Relaxed surfaces of RhGeTe (P21/c)

Miller indices refer to the conventional cell with roughly a = 6.4 Å, b = 6.4 Å, c = 6.5 Å, beta = 116.1°. A slab's termination, or an adsorbate's site, needn't be the most stable one. Unless it was free, the lattice is the bulk crystal's, which may come from another functional.

A (100) slab with O added as an adsorbate (8 Ge, 1 O, 8 Rh and 8 Te atoms), relaxed in RPBE with the first 14 atoms held:
25
Lattice="6.467 0 0 0 6.5933 0 0 0 24.2368" pbc="T T F"
Te 3.966 1.84 5.824
Te 5.735 5.136 5.824
Rh 6.454 2.716 6.701
Rh 3.246 6.012 6.701
Ge 0.968 0.374 7.048
Ge 2.265 3.671 7.048
Ge 4.213 0.13 8.776
Ge 5.487 3.427 8.776
Rh 6.422 1.151 9.221
Rh 3.278 4.448 9.221
Te 2.43 1.965 9.919
Te 0.804 5.262 9.919
Te 5.663 1.331 11.818
Te 4.037 4.628 11.818
Rh 3.19 2.145 12.511
Rh 0.052 5.454 12.535
Ge 0.98 3.164 12.926
Ge 2.244 6.471 12.958
Ge 4.247 2.868 14.677
Ge 5.383 6.054 14.716
Rh 3.196 0.57 15.037
Rh 0.058 3.77 15.03
Te 2.564 4.717 15.91
O 6.117 0.228 16.246
Te 1.038 1.682 16.263

A (100) slab with O added as an adsorbate (8 Ge, 1 O, 8 Rh and 8 Te atoms), relaxed in RPBE with the first 14 atoms held:
25
Lattice="6.467 0 0 0 6.5933 0 0 0 24.2368" pbc="T T F"
Te 3.966 1.84 5.824
Te 5.735 5.136 5.824
Rh 6.454 2.716 6.701
Rh 3.246 6.012 6.701
Ge 0.968 0.374 7.048
Ge 2.265 3.671 7.048
Ge 4.213 0.13 8.776
Ge 5.487 3.427 8.776
Rh 6.422 1.151 9.221
Rh 3.278 4.448 9.221
Te 2.43 1.965 9.919
Te 0.804 5.262 9.919
Te 5.663 1.331 11.818
Te 4.037 4.628 11.818
Rh 3.189 2.142 12.503
Rh 0.021 5.437 12.539
Ge 2.228 6.451 12.926
Ge 0.987 3.143 13.011
Ge 4.19 2.9 14.696
Ge 5.444 6.369 14.76
Rh 3.14 0.579 15.01
Rh 0.072 3.779 15.144
Te 0.817 1.474 15.854
Te 2.555 4.722 15.946
O 5.765 5.313 16.183

A (100) slab with O added as an adsorbate (8 Ge, 1 O, 8 Rh and 8 Te atoms), relaxed in RPBE with the first 14 atoms held:
25
Lattice="6.467 0 0 0 6.5933 0 0 0 24.2368" pbc="T T F"
Te 3.966 1.84 5.824
Te 5.735 5.136 5.824
Rh 6.454 2.716 6.701
Rh 3.246 6.012 6.701
Ge 0.968 0.374 7.048
Ge 2.265 3.671 7.048
Ge 4.213 0.13 8.776
Ge 5.487 3.427 8.776
Rh 6.422 1.151 9.221
Rh 3.278 4.448 9.221
Te 2.43 1.965 9.919
Te 0.804 5.262 9.919
Te 5.663 1.331 11.818
Te 4.037 4.628 11.818
Rh 3.172 2.131 12.531
Rh 0.064 5.457 12.508
Ge 0.96 3.175 13.015
Ge 2.287 6.437 12.994
Ge 5.363 6.158 14.591
Ge 4.05 2.955 14.701
Rh 3.236 0.522 15.084
Rh 6.371 3.89 15.054
Te 2.387 4.692 15.967
Te 0.03 1.649 16.335
O 1.902 1.224 16.554

A (100) slab (8 Ge, 8 Rh and 8 Te atoms), relaxed in RPBE with the first 14 atoms held:
24
Lattice="6.467 0 0 0 6.5933 0 0 0 24.2368" pbc="T T F"
Te 3.966 1.84 5.824
Te 5.735 5.136 5.824
Rh 6.454 2.716 6.701
Rh 3.246 6.012 6.701
Ge 0.968 0.374 7.048
Ge 2.265 3.671 7.048
Ge 4.213 0.13 8.776
Ge 5.487 3.427 8.776
Rh 6.422 1.151 9.221
Rh 3.278 4.448 9.221
Te 2.43 1.965 9.919
Te 0.804 5.262 9.919
Te 5.663 1.331 11.818
Te 4.037 4.628 11.818
Rh 3.189 2.144 12.512
Rh 0.046 5.442 12.512
Ge 0.978 3.162 12.96
Ge 2.256 6.46 12.96
Ge 4.199 2.915 14.693
Ge 5.505 6.21 14.693
Rh 3.226 0.579 15.032
Rh 0.012 3.874 15.033
Te 0.746 1.454 15.895
Te 2.491 4.755 15.891

A (100) slab with OH added as an adsorbate (8 Ge, 1 H, 1 O, 8 Rh and 8 Te atoms), relaxed in RPBE with the first 14 atoms held:
26
Lattice="6.467 0 0 0 6.5933 0 0 0 24.2368" pbc="T T F"
Te 3.966 1.84 5.824
Te 5.735 5.136 5.824
Rh 6.454 2.716 6.701
Rh 3.246 6.012 6.701
Ge 0.968 0.374 7.048
Ge 2.265 3.671 7.048
Ge 4.213 0.13 8.776
Ge 5.487 3.427 8.776
Rh 6.422 1.151 9.221
Rh 3.278 4.448 9.221
Te 2.43 1.965 9.919
Te 0.804 5.262 9.919
Te 5.663 1.331 11.818
Te 4.037 4.628 11.818
Rh 3.192 2.126 12.483
Rh 0.027 5.446 12.509
Ge 0.998 3.122 13.002
Ge 2.208 6.453 12.985
Ge 4.232 2.934 14.645
Ge 5.485 6.277 14.949
Rh 3.166 0.651 15.029
Rh 0.035 3.869 15.014
Te 2.492 4.768 15.827
Te 0.802 1.52 15.982
O 5.72 5.313 16.667
H 4.855 4.998 16.998

A (100) slab with OH added as an adsorbate (8 Ge, 1 H, 1 O, 8 Rh and 8 Te atoms), relaxed in RPBE with the first 14 atoms held:
26
Lattice="6.467 0 0 0 6.5933 0 0 0 24.2368" pbc="T T F"
Te 3.966 1.84 5.824
Te 5.735 5.136 5.824
Rh 6.454 2.716 6.701
Rh 3.246 6.012 6.701
Ge 0.968 0.374 7.048
Ge 2.265 3.671 7.048
Ge 4.213 0.13 8.776
Ge 5.487 3.427 8.776
Rh 6.422 1.151 9.221
Rh 3.278 4.448 9.221
Te 2.43 1.965 9.919
Te 0.804 5.262 9.919
Te 5.663 1.331 11.818
Te 4.037 4.628 11.818
Rh 3.186 2.157 12.506
Rh 0.047 5.448 12.537
Ge 0.96 3.153 12.932
Ge 2.249 6.498 12.913
Ge 4.277 2.789 14.698
Ge 5.507 6.157 14.759
Rh 3.221 0.548 15.04
Rh 0.018 3.822 15.051
Te 2.447 4.716 15.69
Te 0.789 1.427 15.956
O 2.77 4.682 17.693
H 2.399 3.843 18.029

A (100) slab with OH added as an adsorbate (8 Ge, 1 H, 1 O, 8 Rh and 8 Te atoms), relaxed in RPBE with the first 14 atoms held:
26
Lattice="6.467 0 0 0 6.5933 0 0 0 24.2368" pbc="T T F"
Te 3.966 1.84 5.824
Te 5.735 5.136 5.824
Rh 6.454 2.716 6.701
Rh 3.246 6.012 6.701
Ge 0.968 0.374 7.048
Ge 2.265 3.671 7.048
Ge 4.213 0.13 8.776
Ge 5.487 3.427 8.776
Rh 6.422 1.151 9.221
Rh 3.278 4.448 9.221
Te 2.43 1.965 9.919
Te 0.804 5.262 9.919
Te 5.663 1.331 11.818
Te 4.037 4.628 11.818
Rh 3.174 2.138 12.499
Rh 0.031 5.431 12.496
Ge 2.212 6.459 12.969
Ge 0.991 3.14 13.085
Ge 4.11 3 14.684
Ge 5.479 6.265 14.683
Rh 3.201 0.627 15.016
Rh 6.384 3.993 15.106
Te 0.763 1.476 15.861
Te 2.445 4.834 15.891
O 5.437 4.208 16.969
H 5.758 3.487 17.542
